Relaxed structures: Im-3m Nb(110) on C2/c SnNb2O6(001)

5 cells of Nb(110) on 1 of SnNb2O6(001), with [1-10] along [010]; the film is strained by +4.7% and +3.7% in the plane and −5.7% along its normal. The learned potential PET-MAD placed the film on the substrate, for up to three pairs of terminations. DFT then relaxed up to 6 Å on each side of the interface, with the rest of the substrate held and the rest of the film rigid, and the same atoms of each slab alone.

The interface (39 Nb, 42 O and 7 Sn atoms), relaxed in r2SCAN+rVV10:
88
Lattice="4.8764 0 0 -2.4382 8.5403 0 0 0 43.2" pbc="T T F"
O 0.648 2.145 7.032
O -0.131 6.456 7.106
O 2.381 4.908 7.47
Sn 4.084 0.701 7.962
Nb 1.283 3.506 8.062
Nb -1.151 6.063 8.425
O -0.266 4.173 8.886
O -1.987 7.752 8.86
O 2.352 2.575 9.217
O -0.299 1.609 9.956
O 0.162 6.475 9.967
O 2.635 5.002 10.385
Nb 3.7 3.211 10.619
Sn 1.138 0.257 10.884
Nb 1.243 5.94 11.357
O 0.291 4.008 11.565
O 2.051 7.573 11.79
O 2.655 2.645 11.999
O -0.203 6.342 12.742
O 0.387 1.471 12.876
O 2.131 5.026 13.192
Nb 1.17 3.12 13.338
Sn 3.736 0.219 13.751
Nb -1.268 5.859 14.163
O -0.307 3.953 14.31
O -2.051 7.508 14.625
O 2.236 2.637 14.759
O 0.203 6.293 15.517
O -0.387 1.422 15.651
O 2.745 4.977 15.966
Nb 3.706 3.071 16.113
Sn 1.141 0.171 16.525
Nb 1.268 5.81 16.938
O 0.307 3.904 17.084
O 2.051 7.459 17.4
O 2.641 2.588 17.534
O -0.203 6.244 18.292
O 0.387 1.374 18.426
O 2.131 4.928 18.741
Nb 1.17 3.023 18.888
Sn 3.736 0.122 19.3
Nb -1.268 5.761 19.713
O -0.307 3.856 19.859
O -2.051 7.41 20.174
O 2.235 2.54 20.308
O 0.188 6.193 21.116
O 4.497 1.308 21.154
O 2.727 4.876 21.505
Nb 3.707 2.954 21.625
Sn 1.156 0.049 22.055
Nb 1.28 5.683 22.516
O 0.226 3.857 22.713
O 2.614 2.412 23.029
O 2.164 7.31 23.074
O 0.255 1.304 23.817
O -0.065 6.36 23.948
O 2.121 4.682 24.194
Nb 1.183 2.849 24.349
Sn 3.492 0.067 24.549
Nb -1.192 5.474 25.131
O -0.199 3.828 25.582
O 2.204 2.497 25.952
O 2.115 6.268 26.206
Nb 3.762 2.778 27.317
Nb 1.27 1.126 27.363
Nb 1.131 4.697 27.363
Nb 1.293 7.896 27.391
Nb -1.226 6.397 27.665
Nb 3.69 1.144 29.589
Nb 1.211 2.838 29.555
Nb -1.24 4.484 29.605
Nb 1.195 6.25 29.661
Nb -1.191 8.065 29.685
Nb 1.197 1.133 31.786
Nb 3.635 2.841 31.786
Nb 1.197 4.549 31.786
Nb -1.241 6.257 31.786
Nb 1.197 7.965 31.786
Nb 3.636 1.13 34.022
Nb 1.198 2.838 34.022
Nb -1.24 4.546 34.022
Nb 1.198 6.254 34.022
Nb -1.24 7.962 34.022
Nb 1.201 1.125 36.122
Nb 3.639 2.833 36.122
Nb 1.201 4.541 36.122
Nb -1.237 6.249 36.122
Nb 1.201 7.957 36.122

The slab of C2/c SnNb2O6(001) alone (14 Nb, 42 O and 7 Sn atoms), relaxed in r2SCAN+rVV10:
63
Lattice="4.8764 0 0 -2.4382 8.5403 0 0 0 32" pbc="T T F"
O 0.648 2.145 6.508
O -0.131 6.456 6.582
O 2.381 4.908 6.946
Sn 4.084 0.701 7.438
Nb 1.283 3.506 7.538
Nb -1.151 6.063 7.901
O -1.987 7.752 8.336
O -0.266 4.173 8.361
O 2.352 2.575 8.693
O -0.299 1.609 9.432
O 0.162 6.475 9.443
O 2.635 5.002 9.861
Nb 3.7 3.211 10.095
Sn 1.138 0.257 10.36
Nb 1.243 5.94 10.833
O 0.291 4.008 11.041
O 2.051 7.573 11.267
O 2.655 2.645 11.475
O -0.203 6.342 12.218
O 0.387 1.471 12.352
O 2.131 5.026 12.668
Nb 1.17 3.12 12.814
Sn 3.736 0.219 13.227
Nb -1.268 5.859 13.639
O -0.307 3.953 13.786
O -2.051 7.508 14.101
O 2.236 2.637 14.235
O 0.203 6.293 14.993
O -0.387 1.422 15.127
O 2.745 4.977 15.442
Nb 3.706 3.071 15.589
Sn 1.141 0.171 16.001
Nb 1.268 5.81 16.414
O 0.307 3.904 16.56
O 2.051 7.459 16.876
O 2.641 2.588 17.01
O -0.203 6.244 17.768
O 0.387 1.374 17.902
O 2.131 4.928 18.217
Nb 1.17 3.023 18.364
Sn 3.736 0.122 18.776
Nb -1.268 5.761 19.189
O -0.307 3.856 19.335
O -2.051 7.41 19.65
O 2.235 2.54 19.784
O 0.22 6.239 20.525
O -0.369 1.319 20.738
O 2.734 4.876 20.96
Nb 3.676 2.946 21.168
Sn 1.145 0.085 21.642
Nb 1.257 5.67 21.916
O 0.192 3.896 22.137
O 2.604 2.425 22.563
O 2.147 7.267 22.574
O -0.094 6.315 23.31
O 2.162 4.719 23.645
O 0.456 1.131 23.671
Nb 1.284 2.825 24.109
Nb -1.159 5.383 24.47
Sn 1.653 8.185 24.563
O -0.055 3.981 25.053
O 2.325 2.447 25.413
O -1.802 6.75 25.488

The strained slab of Im-3m Nb(110) alone (25 Nb atoms), relaxed in r2SCAN+rVV10:
25
Lattice="4.8764 0 0 -2.4382 8.5403 0 0 0 22.4" pbc="T T F"
Nb 1.234 1.073 6.913
Nb 3.669 2.782 6.913
Nb 1.234 4.489 6.913
Nb -1.207 6.198 6.913
Nb 1.233 7.907 6.913
Nb 3.671 1.079 9.01
Nb 1.233 2.787 9.01
Nb -1.206 4.495 9.01
Nb 1.233 6.203 9.009
Nb -1.206 7.911 9.01
Nb 1.233 1.083 11.2
Nb 3.671 2.791 11.2
Nb 1.233 4.5 11.2
Nb -1.205 6.207 11.2
Nb 1.233 7.916 11.2
Nb 3.672 1.081 13.436
Nb 1.233 2.789 13.436
Nb -1.205 4.497 13.436
Nb 1.234 6.205 13.436
Nb -1.205 7.913 13.436
Nb 1.237 1.076 15.536
Nb 3.675 2.784 15.536
Nb 1.237 4.492 15.536
Nb -1.201 6.2 15.536
Nb 1.237 7.908 15.536
